Relaxed structures: P-4m2 InGaAs2(100) [zincblende (110)] on Cmc21 BaMgF4(010)

1 cell of InGaAs2(100) on 1 of BaMgF4(010), with [010] along [100]; the film is strained by −0.5% and −2.8% in the plane and +1.5% along its normal. The learned potential PET-MAD placed the film on the substrate, for up to three pairs of terminations. DFT then relaxed up to 6 Å on each side of the interface, with the rest of the substrate held and the rest of the film rigid, and the same atoms of each slab alone.

The interface (12 As, 6 Ba, 24 F, 6 Ga, 6 In and 6 Mg atoms), relaxed in r2SCAN+rVV10:
60
Lattice="4.1085 0 0 0 5.7646 0 0 0 60.48" pbc="T T F"
F 2.054 4.315 7.584
F 2.054 1.431 7.96
Ba 4.106 2.891 8.448
Mg 2.055 5.606 9.025
F 0 5.572 9.196
F 2.054 3.886 10.106
F 2.054 0.961 10.657
F 0.001 2.664 11.486
Mg 2.055 2.69 11.629
Ba 0 5.752 12.457
F 2.054 4.199 12.815
F 2.054 1.515 13.183
F 0 4.397 14.705
F 0 1.317 15.074
Ba 2.054 2.869 15.432
Mg 0 5.569 16.258
F 2.054 5.54 16.382
F 0 3.819 17.188
F 0 0.937 17.823
F 2.054 2.657 18.629
Mg 0 2.687 18.753
Ba 2.054 5.752 19.579
F 0 4.199 19.938
F 0 1.515 20.306
F 2.054 4.397 21.828
F 2.054 1.317 22.196
Ba 4.108 2.872 22.55
Mg 2.053 5.569 23.397
F 4.108 5.548 23.542
F 2.053 3.769 24.268
F 2.052 0.958 24.987
F 4.106 2.658 25.797
Mg 2.052 2.722 25.923
Ba 4.106 0.027 26.65
F 2.051 4.367 26.852
F 2.051 1.593 27.58
As 4.103 4.018 29.483
In 2.049 2.523 29.762
As 2.047 0.701 31.607
Ga 4.102 5.106 31.655
In 2.046 2.246 33.72
As 4.101 3.831 33.755
As 2.045 0.722 35.832
Ga 4.099 5.144 35.833
In 2.044 2.257 37.926
As 4.099 3.831 37.927
As 2.045 0.722 40.021
Ga 4.099 5.144 40.021
In 2.044 2.257 42.115
As 4.099 3.831 42.116
As 2.045 0.722 44.209
Ga 4.099 5.144 44.21
In 2.044 2.257 46.303
As 4.099 3.831 46.304
As 2.048 0.754 48.436
Ga 4.101 5.164 48.361
As 4.103 3.817 50.424
In 2.05 2.225 50.64
Ga 4.095 5.537 52.131
As 2.043 0.856 52.919

The strained slab of P-4m2 InGaAs2(100) [zincblende (110)] alone (12 As, 6 Ga and 6 In atoms), relaxed in r2SCAN+rVV10:
24
Lattice="4.1085 0 0 0 5.7646 0 0 0 38.4" pbc="T T F"
As 4.093 4.091 7.408
In 2.038 2.684 8.034
Ga 4.095 5.129 9.647
As 2.041 0.727 9.708
In 2.039 2.279 11.821
As 4.094 3.868 11.795
As 2.04 0.728 13.902
Ga 4.093 5.15 13.902
In 2.038 2.264 15.996
As 4.093 3.837 15.997
As 2.04 0.728 18.09
Ga 4.093 5.15 18.091
In 2.038 2.264 20.184
As 4.093 3.837 20.185
As 2.04 0.728 22.279
Ga 4.093 5.15 22.279
In 2.038 2.264 24.373
As 4.093 3.837 24.374
Ga 4.096 5.17 26.43
As 2.042 0.76 26.505
As 4.097 3.823 28.493
In 2.044 2.231 28.71
Ga 4.089 5.543 30.2
As 2.037 0.862 30.988

The interface (12 As, 6 Ba, 24 F, 6 Ga, 6 In and 6 Mg atoms), relaxed in r2SCAN+rVV10:
60
Lattice="4.1085 0 0 0 5.7646 0 0 0 60.48" pbc="T T F"
F 2.054 4.315 7.733
F 2.054 1.431 8.109
Ba 4.106 2.891 8.597
Mg 2.055 5.606 9.174
F 0 5.572 9.345
F 2.054 3.886 10.255
F 2.054 0.961 10.806
F 0.001 2.664 11.635
Mg 2.055 2.69 11.778
Ba 0 5.752 12.606
F 2.054 4.199 12.964
F 2.054 1.515 13.333
F 0 4.397 14.854
F 0 1.317 15.223
Ba 2.054 2.869 15.581
Mg 0 5.569 16.407
F 2.054 5.54 16.531
F 0 3.819 17.337
F 0 0.937 17.972
F 2.054 2.657 18.778
Mg 0 2.687 18.902
Ba 2.054 5.752 19.728
F 0 4.199 20.087
F 0 1.515 20.455
F 2.054 4.397 21.977
F 2.054 1.317 22.345
Ba 4.108 2.872 22.699
Mg 2.054 5.568 23.548
F 0 5.551 23.699
F 2.054 3.763 24.409
F 2.053 0.962 25.14
F 4.107 2.651 25.926
Mg 2.053 2.726 26.075
Ba 4.106 0.041 26.783
F 2.052 4.391 26.963
F 2.052 1.574 27.757
As 4.106 3.678 29.346
Ga 2.052 2.47 29.787
As 2.051 0.857 31.628
In 4.105 5.032 31.566
Ga 2.05 2.179 33.717
As 4.105 3.526 33.697
As 2.049 0.866 35.801
In 4.103 5.058 35.8
Ga 2.05 2.179 37.895
As 4.104 3.522 37.894
As 2.049 0.866 39.99
In 4.103 5.058 39.989
Ga 2.05 2.179 42.084
As 4.104 3.522 42.083
As 2.049 0.866 44.178
In 4.103 5.058 44.177
Ga 2.05 2.179 46.272
As 4.104 3.522 46.271
In 4.104 5.072 48.346
As 2.051 0.896 48.377
Ga 2.054 2.169 50.521
As 0 3.521 50.459
In 4.1 5.481 52.129
As 2.047 1.125 52.762

The strained slab of P-4m2 InGaAs2(100) [zincblende (110)] alone (12 As, 6 Ga and 6 In atoms), relaxed in r2SCAN+rVV10:
24
Lattice="4.1085 0 0 0 5.7646 0 0 0 38.4" pbc="T T F"
As 4.099 3.644 7.409
Ga 2.045 2.568 8.21
In 4.101 5.012 9.685
As 2.047 0.835 9.909
As 4.1 3.54 11.885
Ga 2.046 2.186 11.974
As 2.045 0.854 14.027
In 4.099 5.046 14.026
Ga 2.046 2.167 16.121
As 4.1 3.51 16.12
As 2.045 0.854 18.216
In 4.099 5.046 18.215
Ga 2.046 2.167 20.31
As 4.1 3.51 20.309
As 2.045 0.854 22.404
In 4.099 5.046 22.403
Ga 2.046 2.167 24.498
As 4.1 3.51 24.497
As 2.047 0.884 26.603
In 4.1 5.06 26.573
Ga 2.05 2.157 28.747
As 4.104 3.509 28.685
In 4.096 5.47 30.355
As 2.043 1.113 30.988
